Relaxed point defects in ZnMoO4 (P-1)

Each is one defect in a periodic cell, named by the atoms that it adds and removes. Nearby atoms may have rearranged, and its site needn't be the most stable one. Unless it was free, the lattice is the bulk crystal's, which may come from another functional.

One interstitial Mg atom (MgMo12O48Zn12, charge -2, atomic moments summing to 3.6 μB), loosely relaxed in r2SCAN:
73
Lattice="-5.1471 -8.2396 -0.0003 -4.1528 1.6767 -9.1001 8.7619 -8.0463 -0.0199" pbc="T T T"
O -1.733 -2.027 -8.61
O -6.897 -7.467 -8.526
O 0.028 -4.26 -8.505
O -0.073 -7.402 -8.351
O -6.922 -4.659 -8.365
Zn -4.926 -4.024 -8.383
O 0.743 -10.117 -8.293
Mg 2.649 -9.373 -8.214
Zn 2.119 -4.084 -8.223
O -2.916 -4.445 -7.83
Mo -1.371 -3.487 -7.763
O -1.086 -12.684 -7.724
Mo 0.546 -11.807 -7.539
Mo -6.519 -6.825 -6.977
O -5.024 -5.836 -6.968
O -3.215 -10.787 -6.851
O 3.557 -8.079 -6.88
O 1.833 -5.748 -6.943
Mo 0.345 -6.73 -6.82
O -5.361 -2.634 -6.843
O -2.926 -7.927 -6.57
Zn 3.839 -6.147 -6.645
Zn -3.129 -5.98 -6.535
O 0.738 -14.139 -6.25
O -1.081 -5.753 -6.238
O -0.963 -3.047 -6.103
O -6.132 -8.197 -5.977
O 0.657 -11.442 -5.73
Mo -2.965 -9.48 -5.718
O 0.66 -8.049 -5.731
Mo 3.896 -9.443 -5.567
O -3.189 -1.396 -5.068
O -1.445 -9.694 -4.89
Zn -1.214 -1.582 -4.755
O 3.769 -5.302 -4.712
O -3.249 -5.077 -4.718
Zn 0.571 -9.841 -4.639
O -4.24 -9.464 -4.452
Zn -1.077 -4.808 -4.464
Zn 0.685 -13.095 -4.431
O 2.607 -9.52 -4.285
O 0.971 -4.906 -4.292
O 2.713 -13.134 -4.19
Mo 2.486 -5.137 -3.457
O -1.346 -3.224 -3.492
O -1.177 -6.502 -3.378
Mo -4.483 -5.145 -3.41
O 5.774 -6.498 -3.159
O 0.561 -11.564 -3.089
O -1.241 -0.637 -2.878
O 0.528 -8.825 -2.832
Zn -4.287 -8.612 -2.601
O -4.337 -6.686 -2.56
Zn 2.579 -8.563 -2.522
O 2.384 -6.626 -2.494
O 2.8 -3.778 -2.413
O 4.459 -11.869 -2.291
Mo -0.85 -7.795 -2.257
O -2.304 -8.806 -2.174
O 4.491 -8.73 -2.113
Mo 6.071 -7.86 -2.11
Mo -0.978 -2.69 -1.741
Mo 0.906 -11.152 -1.394
O 0.706 -1.904 -1.431
O 2.38 -10.108 -1.207
Zn -2.585 -10.547 -0.928
Zn 4.403 -10.489 -0.762
O -0.519 -10.457 -0.65
O 6.368 -9.909 -0.727
O -0.436 -7.131 -0.716
O 1.316 -12.625 -0.584
O 6.51 -7.159 -0.599
O -0.946 -4.098 -0.417

One interstitial Mg atom (MgMo12O48Zn12, charge -4, atomic moments summing to 1.8 μB), loosely relaxed in r2SCAN:
73
Lattice="-5.1471 -8.2396 -0.0003 -4.1528 1.6767 -9.1001 8.7619 -8.0463 -0.0199" pbc="T T T"
O -0.283 -7.177 -8.802
O 0.209 -4.471 -8.555
O -7.003 -7.579 -8.403
O -6.871 -4.512 -8.411
O 0.541 -10.014 -8.333
Zn -4.899 -4.077 -8.261
Zn 2.213 -4.048 -8.285
O -1.525 -2.372 -8.324
O -0.974 -12.617 -7.819
Mg 2.075 -8.762 -7.683
O -3.073 -4.547 -7.693
Mo 0.591 -11.687 -7.554
Mo -1.259 -4.007 -7.457
Mo 0.216 -6.226 -7.399
O 3.206 -10.422 -7.062
O 1.941 -5.589 -7.037
Mo -6.644 -6.893 -6.85
O -5.188 -5.887 -6.813
O -2.999 -10.849 -6.723
O -3.301 -8.011 -6.685
O 3.766 -7.932 -6.749
Zn -3.223 -6.073 -6.471
Zn 3.773 -5.985 -6.537
O 0.808 -7.907 -6.405
O 0.704 -13.981 -6.221
O -1.251 -5.869 -6.147
O -6.345 -8.209 -5.751
O -0.764 -3.316 -5.81
O 0.582 -11.185 -5.743
Mo -3.014 -9.449 -5.699
Mo 3.94 -9.459 -5.632
Zn 0.525 -9.257 -5.054
O -3.185 -1.796 -5.125
O -1.48 -9.263 -4.881
Zn -1.204 -1.76 -4.75
O 3.744 -5.103 -4.668
O -3.327 -5.165 -4.612
Zn 0.685 -12.863 -4.5
O -4.261 -9.557 -4.397
O 2.592 -9.364 -4.421
Zn -1.037 -4.908 -4.424
O 2.688 -12.853 -4.066
O 0.965 -5.061 -4.099
O 5.823 -6.452 -3.39
Mo -4.53 -5.169 -3.307
Mo 2.521 -5.14 -3.344
O -1.278 -3.356 -3.233
O -1.333 -6.44 -3.123
O 0.323 -11.633 -3.016
O 0.48 -8.723 -2.986
O -1.259 -0.733 -2.91
Zn 2.578 -8.579 -2.594
O -4.588 -6.782 -2.569
Zn -4.325 -8.734 -2.535
O 2.624 -6.666 -2.439
O 4.61 -8.837 -2.313
Mo 6.094 -7.808 -2.322
O 2.704 -3.787 -2.259
Mo -0.933 -7.866 -2.2
O 4.611 -11.973 -2.141
O -2.404 -8.852 -2.1
Mo -0.977 -2.948 -1.491
Mo 0.818 -11.141 -1.417
O 2.342 -10.15 -1.441
O 0.628 -2.049 -1.318
Zn 4.333 -10.452 -0.824
O 6.53 -7.197 -0.772
O -0.736 -4.507 -0.694
O 1.314 -12.57 -0.56
O -0.557 -10.388 -0.631
O -0.448 -7.36 -0.627
O 6.469 -10.139 -0.526
Zn 2.526 -2.651 -0.525

One interstitial Mg atom (MgMo12O48Zn12, charge -3, atomic moments summing to 2.7 μB), loosely relaxed in r2SCAN:
73
Lattice="-5.1471 -8.2396 -0.0003 -4.1528 1.6767 -9.1001 8.7619 -8.0463 -0.0199" pbc="T T T"
O -6.915 -7.393 -8.588
O -1.743 -1.999 -8.589
O 0 -4.255 -8.502
Zn -4.908 -3.877 -8.537
O -6.863 -4.625 -8.355
O 0.694 -10.113 -8.281
O -0.164 -7.383 -8.278
Zn 2.139 -4.153 -8.288
Mg 2.639 -9.342 -8.196
O -2.934 -4.399 -7.838
Mo -1.377 -3.463 -7.744
O -1.063 -12.649 -7.641
Mo 0.586 -11.802 -7.501
O -3.216 -10.768 -6.965
Mo -6.513 -6.806 -7.015
O -5.002 -5.869 -6.955
O 1.824 -5.743 -6.948
O -5.324 -2.608 -6.891
O 3.546 -8.055 -6.847
Mo 0.321 -6.701 -6.774
O -2.866 -7.896 -6.595
Zn 3.842 -6.127 -6.604
Zn -3.121 -5.943 -6.519
O 0.761 -14.145 -6.214
O -1.091 -5.692 -6.205
O -6.133 -8.236 -6.1
O -0.948 -3.032 -6.08
Mo -2.907 -9.491 -5.812
O 0.783 -11.438 -5.741
O 0.648 -8.014 -5.682
Mo 3.898 -9.446 -5.568
O -3.185 -1.523 -5.121
O -1.392 -9.767 -4.99
Zn -1.211 -1.523 -4.795
O 3.757 -5.34 -4.659
O -3.228 -4.994 -4.717
Zn 0.59 -9.888 -4.618
O -4.152 -9.498 -4.536
Zn -1.087 -4.733 -4.416
O 2.601 -9.511 -4.291
O 0.956 -4.887 -4.32
Zn 0.721 -13.451 -4.21
O 2.742 -13.232 -4.157
O -1.147 -6.502 -3.418
Mo -4.448 -5.124 -3.389
Mo 2.445 -5.148 -3.44
O -1.382 -3.17 -3.398
O 0.547 -11.648 -3.139
O 5.746 -6.756 -3.068
O -1.08 -0.584 -3.057
O 0.521 -8.845 -2.832
Zn -4.257 -8.561 -2.717
Zn 2.618 -8.568 -2.506
O -4.162 -6.641 -2.543
O 2.281 -6.634 -2.485
O 2.73 -3.782 -2.393
O 4.399 -11.859 -2.256
Mo -0.842 -7.788 -2.284
O -2.288 -8.813 -2.242
O 4.444 -8.887 -2.053
Mo 6.17 -8.152 -1.909
Mo -1.105 -2.343 -1.757
Mo 0.84 -11.212 -1.433
O 0.648 -1.78 -1.424
O 2.272 -10.142 -1.186
Zn -2.656 -10.529 -0.929
O -0.596 -10.515 -0.703
Zn 4.284 -10.476 -0.717
O -0.453 -7.096 -0.741
O 1.253 -12.687 -0.631
O 6.249 -9.839 -0.551
O 6.761 -7.219 -0.55
O -0.988 -3.916 -0.525

One interstitial Mg atom (MgMo12O48Zn12, charge -1, atomic moments summing to 0.9 μB), loosely relaxed in r2SCAN:
73
Lattice="-5.1471 -8.2396 -0.0003 -4.1528 1.6767 -9.1001 8.7619 -8.0463 -0.0199" pbc="T T T"
O -6.924 -7.35 -8.583
O -0.009 -4.211 -8.47
O -1.732 -1.954 -8.47
Zn -4.85 -3.882 -8.45
O 0.587 -10.125 -8.323
O -0.09 -7.392 -8.347
Zn 2.083 -4.146 -8.321
Mg 2.65 -9.283 -8.164
O -6.915 -4.58 -8.227
O -2.912 -4.392 -7.82
O -1.033 -12.605 -7.708
Mo -1.375 -3.445 -7.677
Mo 0.52 -11.725 -7.531
O -3.188 -10.781 -6.997
Mo -6.526 -6.771 -7.009
O -5.02 -5.814 -6.985
O 1.851 -5.732 -6.953
O -5.333 -2.593 -6.899
O 3.561 -8.049 -6.815
Mo 0.348 -6.723 -6.822
O -2.883 -7.926 -6.573
Zn 3.826 -6.124 -6.525
Zn -3.134 -5.977 -6.525
O -1.077 -5.74 -6.253
O 0.727 -14.157 -6.191
O -6.086 -8.193 -6.114
O -0.981 -3.084 -5.96
O 0.813 -11.422 -5.828
Mo -2.89 -9.528 -5.816
O 0.675 -8.055 -5.759
Mo 3.911 -9.456 -5.551
O -3.17 -1.505 -5.085
O -1.353 -9.801 -5.025
Zn -1.19 -1.449 -4.857
O -3.244 -5.021 -4.73
Zn 0.596 -9.89 -4.568
O 3.761 -5.26 -4.644
O -4.147 -9.57 -4.538
Zn -1.103 -4.733 -4.484
O 2.598 -9.535 -4.294
Zn 0.706 -13.424 -4.21
O 2.72 -13.218 -4.188
O 0.931 -4.821 -4.247
O -1.172 -6.493 -3.443
Mo -4.472 -5.153 -3.406
Mo 2.44 -5.103 -3.412
O 0.551 -11.61 -3.177
O -1.53 -3.338 -3.215
O 5.806 -6.766 -3.09
O -1.072 -0.686 -3.046
O 0.517 -8.791 -2.816
Zn -4.222 -8.617 -2.74
O -4.227 -6.691 -2.586
Zn 2.597 -8.548 -2.524
O 2.316 -6.616 -2.504
Mo -0.864 -7.748 -2.282
O 2.737 -3.785 -2.311
O 4.374 -11.91 -2.242
O -2.288 -8.813 -2.228
O 4.468 -8.863 -2.137
Mo 6.172 -8.144 -1.962
Mo -1.057 -2.464 -1.748
Mo 0.863 -11.214 -1.451
O 0.645 -1.847 -1.401
O 2.285 -10.126 -1.216
Zn -2.608 -10.523 -0.88
Zn 4.285 -10.449 -0.828
O 1.295 -12.7 -0.681
O -0.558 -10.539 -0.687
O -0.522 -7.016 -0.743
O 6.268 -9.887 -0.599
O 6.73 -7.237 -0.582
O -0.95 -3.906 -0.48

One interstitial Mg atom (MgMo12O48Zn12, charge +1, atomic moments summing to 0.9 μB), loosely relaxed in r2SCAN:
73
Lattice="-5.1471 -8.2396 -0.0003 -4.1528 1.6767 -9.1001 8.7619 -8.0463 -0.0199" pbc="T T T"
Mg -3.546 -7.251 -8.766
O 0.159 -10.231 -8.585
O -7.029 -7.417 -8.5
O -0.074 -7.317 -8.397
O -1.809 -2.026 -8.444
O -6.877 -4.486 -8.313
O 0.009 -4.193 -8.339
Zn -4.852 -4.15 -8.273
Zn 2.073 -4.106 -8.294
O -1.069 -12.689 -7.834
O -2.837 -4.623 -7.793
Mo 0.439 -11.702 -7.712
Mo -1.416 -3.49 -7.618
O -4.947 -6.016 -7.107
Mo -6.595 -6.807 -6.954
O -3.261 -10.788 -6.855
O -3.038 -7.886 -6.891
O 1.871 -5.716 -6.93
Mo 0.396 -6.737 -6.838
O -4.947 -2.755 -6.763
O 3.852 -7.92 -6.526
Zn 3.825 -5.977 -6.503
O 0.744 -13.991 -6.23
Zn -3.107 -5.948 -6.25
O -1.032 -5.88 -6.074
O 0.715 -11.256 -6.021
O -6.289 -8.2 -5.978
O 0.796 -8.117 -5.885
O -1.104 -3.109 -5.889
Mo -3.024 -9.408 -5.847
Mo 3.944 -9.456 -5.661
O -1.48 -9.524 -5.079
O -3.279 -1.469 -4.824
Zn 0.562 -9.789 -4.725
O 3.758 -5.047 -4.7
Zn -1.262 -1.532 -4.687
O -3.234 -5.012 -4.566
O -4.254 -9.352 -4.53
Zn 0.677 -13.052 -4.416
O 2.664 -9.523 -4.379
Zn -1.036 -4.765 -4.379
O 2.697 -13.228 -4.298
O 0.962 -4.812 -4.126
Mo -4.586 -5.123 -3.351
Mo 2.516 -5.075 -3.381
O 0.572 -11.398 -3.316
O 5.617 -6.422 -3.163
O 0.416 -8.641 -3.059
O -1.288 -6.348 -3.106
O -1.286 -3.272 -3.144
O -1.278 -0.551 -2.91
Zn -4.368 -8.602 -2.601
Zn 2.543 -8.599 -2.579
O 2.488 -6.649 -2.584
O -4.428 -6.644 -2.468
O 4.143 -11.799 -2.284
Mo -0.926 -7.801 -2.252
O -2.395 -8.811 -2.203
Mo 5.995 -7.815 -2.203
O 2.846 -3.812 -2.214
O 4.493 -8.822 -2.119
Mo 0.856 -11.235 -1.529
Mo -0.919 -2.937 -1.431
O 0.595 -1.944 -1.348
O 2.035 -9.775 -1.008
Zn -2.52 -10.557 -0.837
Zn 4.275 -10.378 -0.784
O 6.435 -10.212 -0.748
O 1.289 -12.651 -0.627
O -0.505 -10.284 -0.618
O -0.305 -7.401 -0.629
O 6.401 -7.235 -0.637
O -0.603 -4.443 -0.614

One interstitial Ni atom (Mo12NiO48Zn12, charge +2, atomic moments summing to 1.9 μB), loosely relaxed in r2SCAN:
73
Lattice="-5.1471 -8.2396 -0.0003 -4.1528 1.6767 -9.1001 8.7619 -8.0463 -0.0199" pbc="T T T"
O -6.994 -7.462 -8.472
O -1.614 -2.085 -8.481
O 0.022 -10.076 -8.417
O 0.318 -7.331 -8.432
Ni 2.401 -7.207 -8.383
O -6.992 -4.279 -8.404
Zn -4.912 -4.205 -8.321
Zn 2.071 -3.989 -8.293
O 0.057 -4.417 -8.214
O -1.089 -12.638 -7.782
O -2.89 -4.511 -7.798
Mo 0.386 -11.589 -7.652
Mo -1.381 -3.554 -7.607
O 3.66 -7.854 -6.978
O -5.122 -5.79 -6.977
O -3.295 -10.804 -6.892
Mo -6.555 -6.869 -6.913
O 1.964 -5.805 -6.891
O -5.056 -2.696 -6.871
Mo 0.331 -6.637 -6.794
O -3.072 -7.962 -6.502
Zn -3.216 -6.034 -6.466
Zn 3.932 -5.881 -6.402
O -1.154 -5.837 -6.2
O 0.768 -14.105 -6.149
O 0.759 -11.285 -5.926
Mo 3.885 -9.34 -5.898
O -6.104 -8.227 -5.946
O -1.165 -3.155 -5.87
O 0.59 -8.001 -5.789
Mo -3.043 -9.538 -5.712
O -3.301 -1.249 -5.162
O -1.489 -9.738 -4.949
Zn 0.5 -9.767 -4.667
O -3.234 -5.118 -4.67
Zn -1.259 -1.561 -4.737
O 2.683 -9.343 -4.563
O 3.788 -5.009 -4.637
Zn 0.748 -12.969 -4.425
O -4.307 -9.618 -4.409
Zn -1.138 -4.848 -4.389
O 0.909 -4.993 -4.282
O 2.733 -13.025 -4.161
Mo -4.483 -5.188 -3.369
Mo 2.439 -5.072 -3.42
O 0.55 -11.431 -3.191
O -1.292 -6.479 -3.2
O 5.717 -6.312 -3.073
O -1.284 -3.324 -3.142
O 0.531 -8.733 -2.925
O -1.362 -0.598 -2.949
Zn -4.289 -8.679 -2.659
Zn 2.591 -8.553 -2.672
O -4.47 -6.768 -2.576
O 2.535 -6.618 -2.579
O 2.583 -3.767 -2.276
O 4.566 -11.961 -2.219
O -2.363 -8.914 -2.161
O 4.582 -8.794 -2.23
Mo -0.909 -7.861 -2.224
Mo 6.032 -7.765 -2.219
Mo 0.924 -11.124 -1.473
Mo -0.867 -3.007 -1.455
O 2.397 -10.063 -1.332
O 0.555 -1.94 -1.333
Zn 4.332 -10.506 -0.874
Zn -2.517 -10.56 -0.823
O 1.293 -12.65 -0.72
O -0.47 -10.42 -0.698
O -0.473 -4.483 -0.663
O 6.493 -10.293 -0.619
O -0.506 -7.304 -0.646
O 6.476 -7.391 -0.517

One interstitial Ni atom (Mo12NiO48Zn12, charge +4), loosely relaxed in r2SCAN:
73
Lattice="-5.1471 -8.2396 -0.0003 -4.1528 1.6767 -9.1001 8.7619 -8.0463 -0.0199" pbc="T T T"
O 0.402 -10.361 -8.714
O -6.896 -7.41 -8.549
O -0.054 -3.945 -8.476
O -1.984 -1.874 -8.473
O 0.09 -7.532 -8.383
Zn -4.796 -4.074 -8.319
Zn 1.956 -3.994 -8.22
O -6.83 -4.682 -7.915
O -2.878 -4.523 -7.947
O -0.953 -12.76 -7.794
Mo -1.511 -3.365 -7.728
Mo 0.466 -11.714 -7.639
O -4.859 -5.999 -7.179
Mo -6.466 -6.671 -7.095
O 1.835 -5.677 -7.015
Mo 0.427 -6.797 -6.862
O -3.059 -10.895 -6.772
O 3.686 -7.914 -6.658
O -2.988 -8.047 -6.568
Zn -2.971 -6.114 -6.648
Zn 3.716 -5.965 -6.473
O -4.679 -2.664 -6.55
O -1.04 -5.869 -6.314
O 0.726 -14.377 -5.95
O 0.643 -11.264 -5.921
O -6.146 -8.041 -5.903
O -1.266 -3.139 -5.948
Mo -2.922 -9.552 -5.67
O 0.808 -8.056 -5.737
Mo 4.055 -9.264 -5.618
O -1.409 -9.631 -4.818
O -3.356 -5.172 -4.769
O -3.074 -0.78 -4.779
O 3.705 -5.006 -4.73
Zn -1.053 -1.742 -4.665
Ni 1.533 -15.434 -4.574
Zn 0.592 -9.714 -4.613
Zn 0.493 -12.838 -4.475
Zn -1.149 -4.861 -4.544
O -4.264 -9.57 -4.415
O 2.794 -9.4 -4.372
O 2.529 -13.802 -4.344
O 0.85 -4.963 -4.308
Mo -4.605 -5.305 -3.512
Mo 2.37 -5.037 -3.468
O -1.369 -6.525 -3.43
O 0.706 -11.447 -3.189
O 5.584 -6.553 -3.235
O -1.213 -3.308 -3.225
O -1.271 -0.189 -3.174
O 0.483 -8.708 -2.847
Zn -4.274 -8.605 -2.673
O 4.126 -11.901 -2.578
O 2.46 -6.541 -2.569
Zn 2.415 -8.467 -2.497
O -4.227 -6.654 -2.473
O 2.51 -3.7 -2.362
Mo -0.985 -7.78 -2.3
O -2.392 -8.895 -2.135
O 4.316 -8.663 -2.005
Mo 5.9 -7.925 -2.042
Mo -1.003 -2.862 -1.507
Mo 0.928 -11.205 -1.409
O 0.441 -1.843 -1.369
O 2.284 -10.039 -1.181
O 6.327 -9.867 -1.2
Zn -2.541 -10.577 -0.922
Zn 4.202 -10.513 -0.835
O -0.646 -7.039 -0.783
O 1.41 -12.688 -0.65
O -0.534 -10.623 -0.671
O 6.263 -7.155 -0.587
O -0.95 -4.214 -0.433

One interstitial Ni atom (Mo12NiO48Zn12), relaxed in r2SCAN:
73
Lattice="-5.1471 -8.2396 -0.0003 -4.1528 1.6767 -9.1001 8.7619 -8.0463 -0.0199" pbc="T T T"
O 0.002 -10.184 -8.504
O -6.916 -7.407 -8.48
O -0.004 -7.379 -8.461
O -1.833 -2.03 -8.512
O -6.926 -4.301 -8.374
O 0.008 -4.18 -8.437
Zn -4.85 -4.146 -8.404
Zn 2.065 -4.093 -8.29
O -2.86 -4.606 -7.878
O -1.054 -12.734 -7.812
Mo 0.385 -11.657 -7.679
Mo -1.428 -3.506 -7.7
O 1.889 -5.765 -6.97
O -3.177 -10.85 -6.87
Mo -6.568 -6.893 -6.874
Mo 0.414 -6.793 -6.894
O -4.819 -2.777 -6.867
O -5.118 -5.793 -6.792
O -3.058 -7.99 -6.547
O 3.807 -8.018 -6.535
Zn -3.097 -6.056 -6.514
Zn 3.823 -6.07 -6.524
O 0.734 -14.1 -6.205
O -1.004 -5.879 -6.241
O 0.747 -11.299 -5.955
O -1.116 -3.142 -5.976
O -6.232 -8.298 -5.917
O 0.727 -8.154 -5.867
Mo -2.989 -9.551 -5.716
Mo 3.963 -9.517 -5.566
Ni -5.421 -3.932 -5.597
O -1.445 -9.689 -4.917
O -3.059 -5.129 -4.713
O 3.736 -5.083 -4.712
Zn -1.231 -1.651 -4.663
O -3.264 -1.488 -4.732
Zn 0.576 -9.783 -4.643
Zn -1.06 -4.853 -4.453
Zn 0.617 -13.036 -4.418
O -4.267 -9.614 -4.436
O 2.636 -9.402 -4.321
O 2.624 -12.94 -4.23
O 0.93 -4.925 -4.243
Mo -4.446 -5.05 -3.515
Mo 2.46 -5.064 -3.421
O 0.491 -11.455 -3.198
O -1.207 -6.458 -3.173
O 5.693 -6.405 -3.193
O -1.209 -3.282 -3.228
O -1.278 -0.616 -2.871
O 0.493 -8.757 -2.849
O -4.474 -6.676 -2.797
Zn -4.359 -8.608 -2.668
Zn 2.576 -8.518 -2.536
O 2.478 -6.582 -2.517
O 4.562 -11.872 -2.322
O 2.672 -3.728 -2.32
O -2.425 -8.849 -2.179
Mo -0.929 -7.854 -2.193
Mo 6.041 -7.784 -2.202
O 4.527 -8.747 -2.102
Mo 0.865 -11.134 -1.47
Mo -0.906 -2.925 -1.497
O 2.34 -10.101 -1.298
O 0.558 -1.889 -1.307
Zn -2.591 -10.526 -0.838
Zn 4.371 -10.449 -0.84
O 6.437 -10.275 -0.758
O 1.244 -12.633 -0.693
O -0.537 -10.433 -0.687
O -0.536 -4.433 -0.724
O -0.538 -7.328 -0.592
O 6.465 -7.197 -0.64

One interstitial Ni atom (Mo12NiO48Zn12, charge +1, atomic moments summing to 1 μB), loosely relaxed in r2SCAN:
73
Lattice="-5.1471 -8.2396 -0.0003 -4.1528 1.6767 -9.1001 8.7619 -8.0463 -0.0199" pbc="T T T"
O -6.966 -7.459 -8.464
O -0.204 -7.336 -8.496
O 0.129 -10.111 -8.434
O -6.964 -4.376 -8.365
O -1.656 -2.069 -8.437
Ni 2.627 -7.124 -8.348
O 0.027 -4.372 -8.282
Zn -4.888 -4.223 -8.289
Zn 2.057 -4.028 -8.269
O -1.081 -12.61 -7.776
O -2.876 -4.527 -7.776
Mo 0.427 -11.621 -7.642
Mo -1.379 -3.549 -7.59
Mo 0.314 -6.748 -6.951
O 1.933 -5.821 -6.991
O -3.311 -10.811 -6.881
O 3.68 -7.908 -6.857
Mo -6.542 -6.87 -6.899
O -5.08 -5.827 -6.942
O -5.029 -2.739 -6.832
O -3.061 -7.975 -6.461
Zn -3.14 -6.046 -6.442
Zn 3.903 -5.901 -6.434
O 0.765 -14.111 -6.157
O -1.061 -5.834 -6.181
O 0.607 -8.126 -5.954
O 0.777 -11.312 -5.912
O -6.126 -8.239 -5.929
Mo 3.89 -9.393 -5.83
O -1.126 -3.158 -5.849
Mo -3.044 -9.559 -5.688
O -3.3 -1.302 -5.059
O -1.489 -9.78 -4.935
Zn 0.514 -9.753 -4.699
O -3.214 -5.108 -4.658
O 3.783 -5.03 -4.665
Zn -1.276 -1.574 -4.7
O 2.655 -9.41 -4.515
Zn 0.75 -12.988 -4.431
O -4.304 -9.627 -4.385
Zn -1.081 -4.835 -4.398
O 0.943 -4.899 -4.174
O 2.744 -13.029 -4.143
Mo -4.463 -5.173 -3.356
Mo 2.49 -5.076 -3.387
O 0.506 -11.464 -3.192
O -1.276 -6.461 -3.194
O 5.705 -6.335 -3.096
O -1.311 -3.33 -3.101
O 0.51 -8.725 -2.948
O -1.329 -0.608 -2.91
Zn 2.584 -8.581 -2.657
Zn -4.314 -8.678 -2.624
O -4.438 -6.753 -2.558
O 2.542 -6.647 -2.582
O 4.567 -11.944 -2.205
O -2.37 -8.889 -2.157
O 4.572 -8.819 -2.2
Mo -0.908 -7.849 -2.222
Mo 6.025 -7.778 -2.211
O 2.715 -3.802 -2.217
Mo 0.892 -11.164 -1.478
O 2.369 -10.127 -1.387
Mo -0.895 -2.983 -1.413
O 0.587 -1.973 -1.323
Zn -2.52 -10.562 -0.808
Zn 4.344 -10.458 -0.837
O 1.261 -12.68 -0.703
O -0.476 -10.415 -0.689
O 6.501 -10.227 -0.566
O -0.482 -7.299 -0.643
O -0.536 -4.466 -0.608
O 6.454 -7.378 -0.534

One interstitial Ni atom (Mo12NiO48Zn12, charge +3, atomic moments summing to 1 μB), loosely relaxed in r2SCAN:
73
Lattice="-5.1471 -8.2396 -0.0003 -4.1528 1.6767 -9.1001 8.7619 -8.0463 -0.0199" pbc="T T T"
O -6.994 -7.466 -8.502
O -1.627 -2.134 -8.534
O 0.036 -9.951 -8.374
O -6.945 -4.146 -8.433
Ni 2.393 -7.166 -8.334
Zn -4.89 -4.221 -8.298
Zn 2.111 -3.968 -8.286
O 0.407 -7.228 -8.234
O 0.098 -4.403 -8.051
O -1.006 -12.584 -7.856
O -2.859 -4.574 -7.811
Mo 0.425 -11.496 -7.673
Mo -1.398 -3.56 -7.583
O 3.608 -7.919 -7.079
O 2.167 -5.857 -7.045
O -5.136 -5.804 -6.985
Mo -6.532 -6.926 -6.936
O -3.226 -10.843 -6.84
O -4.961 -2.768 -6.776
Mo 0.394 -6.537 -6.57
O -3.127 -7.99 -6.521
Zn -3.246 -6.068 -6.464
Zn 4.058 -5.839 -6.49
O -1.214 -5.928 -6.159
O 0.807 -14.183 -6.116
O -6.046 -8.308 -6.024
O 0.769 -11.285 -5.926
Mo 3.882 -9.351 -5.896
O -1.272 -3.165 -5.823
Mo -3.038 -9.537 -5.693
O 0.66 -7.937 -5.637
O -3.316 -1.137 -5.153
O -1.478 -9.661 -4.923
O 0.908 -5.176 -4.774
O -3.269 -5.138 -4.654
O 3.814 -4.97 -4.694
Zn -1.259 -1.539 -4.742
Zn 0.491 -9.802 -4.631
O 2.683 -9.373 -4.565
Zn 0.773 -12.982 -4.426
O -4.311 -9.634 -4.39
Zn -1.228 -4.819 -4.392
O 2.723 -13.033 -4.117
Mo 2.35 -5.098 -3.656
Mo -4.493 -5.183 -3.328
O 0.558 -11.446 -3.194
O -1.223 -6.45 -3.213
O 5.692 -6.348 -3.057
O -1.241 -3.378 -3.047
O 0.524 -8.767 -2.876
O -1.397 -0.637 -2.939
O 2.467 -6.618 -2.799
Zn -4.277 -8.659 -2.671
Zn 2.559 -8.567 -2.675
O -4.479 -6.761 -2.531
O 2.296 -3.802 -2.505
O 4.573 -11.941 -2.191
O -2.359 -8.902 -2.173
O 4.531 -8.805 -2.183
Mo -0.908 -7.847 -2.227
Mo 6.001 -7.799 -2.21
Mo 0.909 -11.141 -1.469
Mo -0.861 -2.957 -1.381
O 2.356 -10.045 -1.286
O 0.567 -1.909 -1.312
Zn -2.547 -10.594 -0.868
Zn 4.287 -10.468 -0.857
O 1.307 -12.667 -0.731
O -0.534 -10.516 -0.719
O -0.522 -7.286 -0.647
O 6.483 -10.159 -0.546
O 6.443 -7.421 -0.491
O -0.456 -4.385 -0.531
